Relaxed structures: amorphous La55Zr32Ta13 oxide

A learned potential made each cell by melting and quenching, and DFT then relaxed it at 0 K.

A cell of the glass, with its volume free (La19O63Ta5Zr11), relaxed in r2SCAN+rVV10:
98
Lattice="11.1625 0 0 0 11.1625 0 0 0 11.1625" pbc="T T T"
O 3.612 0.266 0.031
O 0.734 3.744 0.022
La 4.696 2.55 0.058
O 4.787 6.528 0.097
O 7.035 7.79 0.111
La 5.077 9.22 0.117
O 9.095 9.765 0.138
Zr 7.924 0.331 0.216
Zr 10.737 1.987 0.248
O 9.205 3.485 0.209
O 6.94 2.152 0.258
Ta 11.107 9.544 0.324
O 0.59 0.2 0.608
O 10.631 7.655 0.631
O 1.771 9.05 0.912
O 5.984 4.491 1.203
O 8.135 5.689 1.419
O 2.332 6.119 1.403
O 9.193 1.287 1.633
Zr 7.798 3.438 1.729
O 3.487 3.83 1.809
O 6.759 10.56 1.804
Zr 1.479 4.096 2.11
Zr 4.276 6.017 2.068
La 8.346 8.321 2.068
La 2.536 0.173 2.194
O 0.675 2.228 2.249
O 4.839 7.972 2.23
O 4.65 1.292 2.306
O 10.505 9.6 2.3
O 11.054 5.398 2.407
La 0.967 7.659 2.72
O 6.734 2.305 3.152
Ta 6.131 0.414 3.376
O 8.919 3.682 3.4
La 10.29 0.329 3.542
O 5.617 5.231 3.638
O 4.554 10.334 3.702
O 9.82 7.474 3.794
La 4.297 3.076 3.899
O 6.871 8.397 3.916
Zr 9.661 5.467 3.965
O 3.384 6.866 3.98
O 2.005 4.405 4.057
O 1.582 9.836 4.091
O 7.884 0.15 4.236
Zr 4.92 8.411 4.301
O 2.555 1.539 4.367
O 7.94 6.003 5.048
O 5.499 1.247 5.182
La 8.067 2.416 5.298
Ta 6.17 5.486 5.418
O 10.324 1.6 5.557
La 1.062 2.95 5.619
O 10.445 4.722 5.596
O 10.246 9.858 5.571
O 4.243 4.682 5.783
La 8.302 8.544 5.767
Zr 0.904 9.16 5.826
La 3.512 11.151 5.803
Zr 2.819 6.245 5.932
O 0.877 7.085 5.952
O 5.444 7.083 6.045
O 3.177 8.513 6.043
O 5.56 9.546 6.163
O 6.695 4.072 6.58
O 1.684 4.818 7.078
O 1.354 10.628 7.075
O 8.18 1.649 7.444
Zr 10.876 5.798 7.352
O 9.489 7.222 7.444
O 2.422 2.332 7.656
Ta 4.514 8.471 7.685
O 8.432 9.975 7.719
La 10.165 0.376 7.752
O 3.64 6.631 7.823
La 6.413 0.081 7.88
La 4.48 3.81 7.965
O 4.117 10.467 7.982
O 10.433 3.925 8.296
O 6.15 8.25 8.522
O 5.619 2.069 8.874
Zr 1.266 3.52 8.976
La 7.972 3.248 9.125
O 0.59 5.986 9.228
La 8.454 8.371 9.364
La 2.236 10.951 9.384
O 0.614 1.667 9.545
O 3.52 8.65 9.468
O 0.057 9.651 9.583
O 6.026 4.62 9.739
O 3.041 4.17 9.776
O 8.247 5.877 9.864
O 9.222 1.17 10.021
La 2.637 6.587 10.121
O 6.665 10.518 10.124
La 10.25 5.529 11.109
Ta 6.697 5.851 11.078

A cell of the glass, with its volume free (La20O64Ta4Zr12), relaxed in r2SCAN+rVV10:
100
Lattice="11.2462 0 0 0 11.2462 0 0 0 11.2462" pbc="T T T"
O 8.97 1.014 0.035
La 10.333 3.134 0.118
O 1.492 6.519 0.223
La 3.739 5.142 0.657
O 4.82 0.548 0.947
La 6.601 2.476 0.897
La 10.334 7.106 0.925
Zr 6.493 7.552 1.039
O 5.114 8.995 0.973
La 2.687 8.406 1.089
O 10.229 9.587 1.084
La 2.699 1.409 1.272
O 1.524 10.407 1.282
Ta 8.688 10.782 1.265
O 1.955 3.606 1.364
O 10.871 5.116 2.018
O 5.52 6.264 2.089
O 7.758 9.135 2.113
O 7.396 0.606 2.239
O 8.579 3.287 2.348
O 4.766 3.304 2.356
O 8.486 6.486 2.545
O 9.964 0.351 2.589
O 2.807 6.13 2.618
O 0.692 8.148 2.756
Zr 0.213 10.2 2.891
Zr 1.391 4.667 2.981
La 5.706 10.426 2.951
Zr 9.386 4.721 3.422
O 3.489 9.489 3.372
O 1.538 0.607 3.465
O 11.071 3.388 3.887
Zr 8.39 7.973 3.903
O 4.212 0.958 4.113
Ta 4.557 3.012 4.127
O 2.571 3.21 4.206
La 4.428 7.026 4.155
O 6.33 8.412 4.164
La 8.493 1.536 4.25
O 9.854 9.336 4.263
O 6.309 2.564 4.718
O 10.152 6.633 4.671
Ta 2.921 10.789 4.723
O 4.654 4.787 4.847
O 1.324 5.591 4.806
Zr 0.871 7.572 4.785
Zr 0.943 2.03 4.928
O 1.215 9.777 4.894
O 7.093 11.005 5.124
O 8.7 3.992 5.181
O 7.83 6.898 5.607
O 10.449 1.241 5.679
O 2.704 7.521 5.724
O 4.196 10.112 6.015
O 2.252 0.79 6.059
La 6.653 4.649 6.356
La 5.746 0.892 6.607
La 2.696 4.9 6.623
La 6.532 8.812 6.603
La 10.482 10.275 6.631
O 1.114 3.118 6.659
Zr 9.683 6.777 6.677
O 0.17 8.043 6.703
O 5.275 6.656 6.78
O 4.808 3.084 6.913
La 10.027 3.418 7.148
O 8.887 8.604 7.307
O 7.848 2.038 7.357
O 11.186 5.525 7.435
La 2.637 8.986 7.648
O 8.591 5.308 7.795
O 1.026 10.65 8.1
O 6.965 10.621 8.286
La 1.822 1.667 8.414
O 3.192 6.523 8.539
O 4.809 8.734 8.586
O 4.07 1.022 8.783
O 5.958 4.901 8.802
Ta 5.102 6.806 8.753
O 7.068 7.442 8.76
O 2.956 3.732 8.859
O 9.547 10.674 8.911
Zr 8.29 1.063 9.088
O 10.041 2.282 9.134
Zr 4.818 3.004 9.063
La 0.844 6.59 9.336
Zr 8.489 8.893 9.382
Zr 8.106 5.496 9.766
O 10.327 8.177 9.812
O 6.465 1.609 9.865
O 2.08 8.902 10.044
La 5.314 10.661 10.178
O 10.127 5.32 10.324
La 0.321 10.434 10.364
O 1.144 1.425 10.724
O 5.242 6.724 10.71
O 7.964 3.85 10.787
O 7.648 10.034 10.91
O 4.643 3.281 11.029
O 8.121 7.156 11.036

A cell of the glass, with its volume free (La19O63Ta5Zr11), relaxed in r2SCAN+rVV10:
98
Lattice="11.4481 0 0 0 11.4481 0 0 0 11.4481" pbc="T T T"
O 8.693 3.31 0.024
O 6.008 6.757 0.242
O 6.681 9.39 0.336
O 2.762 2.234 0.57
La 10.314 5.025 0.593
Zr 7.783 7.52 0.696
O 3.248 10.89 0.726
O 0.376 0.414 0.824
O 5.79 1.618 0.825
O 3.612 5.86 0.903
Zr 2.157 4.261 0.98
O 0.949 5.926 1.007
Zr 7.009 3.217 1.08
La 4.731 8.836 1.272
Ta 1.532 10.394 1.272
O 2.357 8.51 1.601
La 7.547 11.265 1.737
O 9 6.456 2.025
O 0.458 3.45 2.098
La 3.979 1.25 2.421
O 6.276 4.355 2.543
O 9.758 0.099 2.561
O 7.896 2.245 2.672
O 6.556 7.456 2.681
O 8.579 9.133 2.713
O 0.41 9.363 2.694
O 3.158 3.983 2.75
O 5.381 10.732 2.827
La 4.672 5.844 3.059
La 10.257 2.234 3.247
O 2.183 11.203 3.167
O 3.894 8.239 3.63
Ta 1.999 8.38 3.587
Zr 10.164 9.948 3.647
Zr 8.305 7.299 3.789
O 1.593 6.748 4.283
La 1.657 3.984 4.529
O 3.1 1.822 4.629
O 10.801 4.32 4.6
La 6.917 3.369 4.706
O 0.509 1.543 4.797
O 9.94 8.187 4.865
La 5.279 9.657 5.024
Ta 2.008 0.383 5.055
O 8.269 5.547 5.133
O 1.711 9.535 5.093
O 4.829 4.851 5.273
O 7.145 8.185 5.29
O 9.901 10.975 5.363
O 5.986 1.426 5.454
O 9.004 2.834 5.616
Ta 9.759 4.626 6.161
O 3.74 11.273 6.247
O 11.229 5.746 6.72
La 0.563 7.896 6.664
O 4.684 8.028 6.666
La 8.693 9.451 6.688
O 2.368 4.096 6.785
O 1.243 0.269 6.893
La 6.652 6.511 6.914
O 6.492 10.603 6.945
La 10.415 1.163 7.091
Zr 4.358 4.165 7.11
Ta 5.688 0.892 7.218
O 6.468 4.038 7.23
O 10.269 3.499 7.747
O 4.294 2.229 7.769
O 8.714 5.627 7.846
O 10.423 8.49 8.144
Zr 2.809 11.213 8.12
O 1.931 6.704 8.268
Zr 3.62 7.719 8.281
O 2.323 9.321 8.301
O 9.09 11.028 8.299
O 4.697 5.807 8.415
O 7.564 8.123 8.445
O 6.908 1.531 8.491
La 0.882 4.579 8.58
O 4.761 11.308 8.879
La 7.99 3.653 9.136
Zr 9.301 7.126 9.282
O 11.129 1.184 9.447
O 2.364 1.115 9.554
La 6.969 10.316 9.57
O 11.057 6.206 9.951
La 4.42 2.066 10.277
O 3.135 4.33 10.301
O 3.932 7.709 10.27
La 10.251 10.611 10.294
Zr 4.715 5.664 10.625
O 5.985 3.962 10.668
O 8.397 6.002 10.749
O 0.569 3.664 10.827
O 9.086 8.535 10.816
Zr 0.966 1.742 10.863
La 1.528 7.395 10.902
O 8.268 0.021 11.044
O 0.821 9.552 11.164

A cell of the glass, with its volume free (La20O64Ta4Zr12), relaxed in r2SCAN+rVV10:
100
Lattice="11.5284 0 0 0 11.5284 0 0 0 11.5284" pbc="T T T"
O 3.482 3.909 0.193
O 4.698 6.334 0.24
O 7.04 4.782 0.599
O 9.751 5.487 0.574
Zr 3.894 1.845 0.702
O 8.316 1.12 0.89
O 10.271 8.259 1.115
O 4.572 0.012 1.219
O 0.676 4.6 1.289
O 1.134 7.239 1.498
Ta 0.497 9.049 1.561
La 2.94 5.722 1.709
La 6.317 7.081 1.678
O 7.453 9.285 1.723
O 10.995 2.014 1.825
La 8.762 3.413 1.819
O 2.298 2.255 2.037
Zr 10.792 6.239 2.067
O 4.191 8.56 2.055
O 10.913 10.627 2.181
La 6.648 11.514 2.244
O 5.549 2.298 2.442
O 1.88 9.953 2.615
Ta 0.868 3.261 2.687
O 8.643 6.672 2.88
O 4.721 5.027 3.23
O 10.519 4.569 3.339
La 9.239 8.974 3.363
O 7.407 4.29 3.51
O 11.206 7.731 3.542
Zr 10.639 0.687 3.586
O 8.777 11.303 3.593
O 1.787 4.529 3.731
Ta 3.129 9.023 3.674
Ta 5.625 3.454 3.913
O 3.031 7.071 3.947
O 9.245 2.193 3.958
O 6.089 7.298 4.181
O 0.338 2.295 4.38
Zr 7.719 6.069 4.577
O 6.499 11.352 4.636
O 4.224 10.087 4.727
O 4.122 2.79 4.946
Zr 4.43 6.2 5.208
O 1.851 8.939 5.173
O 6.666 2.338 5.296
Zr 10.122 3.657 5.319
Zr 8.224 0.867 5.353
La 0.937 6.753 5.413
O 10.427 0.174 5.518
O 6.007 4.947 5.525
O 8.428 7.885 5.48
La 6.351 9.198 5.665
La 2.017 3.106 5.987
O 8.951 5.214 5.966
La 4.873 0.853 6.118
O 0.132 4.489 6.226
O 2.954 5.277 6.214
O 9.056 2.483 6.624
O 4.642 7.635 6.603
O 8.016 10.972 6.815
O 2.797 1.061 7.135
La 7.143 3.9 7.271
La 2.814 9.451 7.259
O 5.185 10.293 7.423
Zr 8.842 7.381 7.534
O 10.505 8.603 7.51
O 1.527 7.413 7.573
O 7.18 6.269 7.725
La 10.31 10.858 7.844
O 6.306 1.325 8.167
O 7.677 8.843 8.339
O 1.176 10.783 8.425
O 1.787 3.207 8.64
La 2.62 5.561 8.568
Zr 6.782 10.899 8.556
Zr 1.891 1.127 9.004
La 5.6 7.574 9.02
O 4.791 5.3 9.153
O 9.662 6.525 9.266
O 3.426 8.497 9.448
La 0.287 8.066 9.537
O 7.105 4.196 9.587
O 8.481 11.471 9.631
O 0.067 1.44 9.89
O 0.999 5.906 10.116
O 10.384 9.862 10.184
La 7.564 1.989 10.306
O 6.027 9.958 10.274
Zr 8.439 5.433 10.545
La 0.147 3.883 10.554
O 2.991 0.8 10.665
O 9.394 3.409 10.706
Zr 5.302 4.526 10.941
O 7.305 7.142 10.855
La 8.333 9.183 10.979
O 5.496 2.425 11.144
La 3.731 9.844 11.394
La 10.495 0.329 11.497
O 1.205 9.616 11.493

A cell of the glass, with its volume free (La19O63Ta5Zr11), relaxed in r2SCAN+rVV10:
98
Lattice="11.3589 0 0 0 11.3589 0 0 0 11.3589" pbc="T T T"
La 9.149 6.359 0.002
O 1.171 2.584 0.14
O 9.726 0.087 0.414
O 7.836 2.369 0.377
O 6.845 5.374 0.375
La 0.041 9.777 0.846
O 7.363 8.158 0.894
O 2.61 0.141 0.974
La 5.355 1.035 0.972
Zr 5.765 7.021 1.114
O 4.972 3.407 1.498
O 4.103 8.047 1.502
O 7.286 10.999 1.511
Zr 8.793 0.975 1.87
La 0.273 3.881 1.976
La 7.439 4.035 2.105
O 2.648 4.92 2.084
O 9.559 5.302 2.06
O 9.838 8.167 2.56
O 1.453 9.404 2.635
O 5.601 5.543 2.718
O 9.608 2.663 2.796
O 4.664 11.298 2.814
Ta 4.081 4.253 3.023
La 2.438 7.379 3.139
O 6.928 1.892 3.163
La 7.678 9.331 3.22
Zr 2.733 10.821 3.289
O 9.548 11.079 3.323
O 0.345 5.917 3.379
Ta 9.832 6.603 3.501
O 1.196 0.651 3.89
O 8 6.264 3.926
O 5.828 8.04 3.896
O 4.043 2.665 4.069
O 1.151 3.669 4.268
Zr 5.484 1.046 4.446
O 4.052 5.456 4.6
O 2.986 9.142 4.629
Zr 6.04 6.205 4.752
O 6.537 10.695 4.802
Zr 10.937 11.194 4.84
La 8.625 2.737 5.109
O 3.706 0.203 5.175
Ta 0.629 5.127 5.371
O 10.422 6.731 5.351
O 11.111 9.307 5.401
O 6.616 4.351 5.502
O 1.788 6.675 5.576
O 8.366 8.875 5.655
La 4.986 9.299 5.75
La 2.304 2.035 5.883
O 9.645 0.882 6.016
O 6.673 1.662 6.024
O 10.295 4.246 5.977
O 5.486 7.073 6.524
O 0.881 0.18 6.568
O 1.728 4.267 6.684
Ta 9.865 8.281 6.701
La 1.748 9.29 6.764
La 7.705 10.872 7.028
Zr 6.034 3.291 7.213
O 4.275 2.248 7.326
La 3.289 5.891 7.305
O 8.119 3.282 7.548
O 5.37 10.825 7.538
O 8.931 6.766 7.593
O 0.192 7.965 7.677
O 9.732 9.845 7.794
Zr 9.549 4.807 7.889
O 5.26 4.9 8.261
O 2.94 8 8.405
La 10.836 0.676 8.451
O 11.351 5.274 8.478
La 6.696 6.88 8.629
O 7.153 9.009 8.814
Zr 4.733 0.772 8.873
O 1.443 2.044 8.963
O 8.438 0.729 9.114
O 6.164 2.49 9.238
O 10.2 2.982 9.201
O 3.044 11.137 9.343
O 8.344 4.936 9.567
O 2.517 4.962 9.603
Zr 8.179 2.63 9.721
La 0.838 7.148 9.744
Zr 0.786 3.82 9.762
O 0.61 11.202 10.326
O 5.627 11.048 10.445
O 3.842 1.984 10.532
La 4.59 4.281 10.485
O 5.086 6.961 10.531
La 3.8 9.057 10.539
Ta 2.066 1.013 10.697
La 7.955 10.085 10.664
O 10.177 8.276 10.786
O 11.331 5.137 11.222
O 1.753 8.52 11.23

A cell of the glass, with its volume free (La19O63Ta5Zr11), relaxed in r2SCAN+rVV10:
98
Lattice="11.3999 0 0 0 11.3999 0 0 0 11.3999" pbc="T T T"
O 2.686 0.997 0.087
O 4.454 3.421 0.316
O 6.154 7.955 0.308
La 2.708 4.991 0.448
O 6.675 5.18 0.542
La 0.087 7.672 0.562
O 9.819 10.248 0.749
La 5.05 1.179 0.97
La 3.84 8.902 0.987
La 8.874 1.453 1.277
O 1.184 3.165 1.3
O 9.567 3.621 1.365
O 11.387 0.859 1.553
O 3.967 6.505 1.561
O 1.121 9.541 1.59
Ta 11.197 4.435 1.797
O 10.179 6.147 1.762
La 7.741 9.271 1.818
Zr 5.898 6.536 1.993
O 6.825 0.24 2.306
Ta 11.026 10.459 2.27
O 3.771 10.874 2.251
O 1.363 5.563 2.601
La 2.204 1.324 2.768
O 7.749 7.203 2.83
O 5.371 8.518 2.849
O 4.368 2.255 2.855
O 9.994 8.872 3.04
O 9.267 11.356 3.123
O 8.051 2.345 3.689
O 10.935 4.221 3.794
O 5.795 5.664 3.839
La 9.795 6.592 3.96
O 0.148 10.583 4.15
Ta 7.435 0.63 4.159
O 2.313 3.183 4.332
La 4.522 10.338 4.337
O 7.378 9.959 4.39
La 4.897 3.674 4.464
Zr 1.421 5.012 4.641
O 2.652 0.461 4.896
O 2.446 9.193 4.898
Zr 9.548 10.052 4.962
La 6.714 7.509 5.147
O 5.875 1.048 5.218
La 9.756 2.739 5.431
O 0.548 6.713 5.43
O 3.2 5.665 5.521
O 8.731 0.477 5.602
O 0.157 1.328 5.627
O 9.071 8.165 5.634
O 8.969 5.273 5.758
O 4.81 8.485 5.903
Zr 1.243 10.528 5.948
Zr 1.93 2.074 6.108
Zr 3.022 7.666 6.071
O 6.645 3.593 6.523
O 3.873 2.809 6.613
O 1.025 3.905 6.581
O 10.767 9.92 6.653
Zr 5.659 1.924 7.225
La 10.74 7.525 7.268
O 1.994 0.413 7.384
Zr 7.967 4.977 7.442
O 1.785 8.791 7.38
O 6.715 6.538 7.465
O 9.351 3.205 7.781
O 3.671 7.066 8.014
O 5.026 0.142 8.107
O 7.377 1.274 8.149
La 3.424 4.645 8.054
O 1.386 6.085 8.519
O 9.574 5.924 8.593
La 11.319 4.227 8.826
O 7.431 9.406 8.933
O 5.154 3.018 8.976
Ta 2.122 7.781 9.168
La 5.721 7.713 9.296
Zr 6.633 11.106 9.367
La 3.006 11.289 9.371
Zr 8.463 2.348 9.463
O 7.58 4.3 9.5
O 0.35 8.458 9.531
O 1.774 3.102 9.696
O 3.527 9.03 9.759
La 9.946 10.048 9.818
O 4.712 5.487 9.949
O 0.49 0.089 9.989
O 8.4 0.379 10.339
O 10.269 2.521 10.365
Ta 5.812 4.001 10.578
O 5.321 10.787 10.83
Zr 0.855 1.735 11.015
O 2.217 7.216 11.012
O 9.368 7.912 10.987
O 6.98 2.392 11.118
La 8.84 5.751 11.133
O 0.13 5.191 11.312
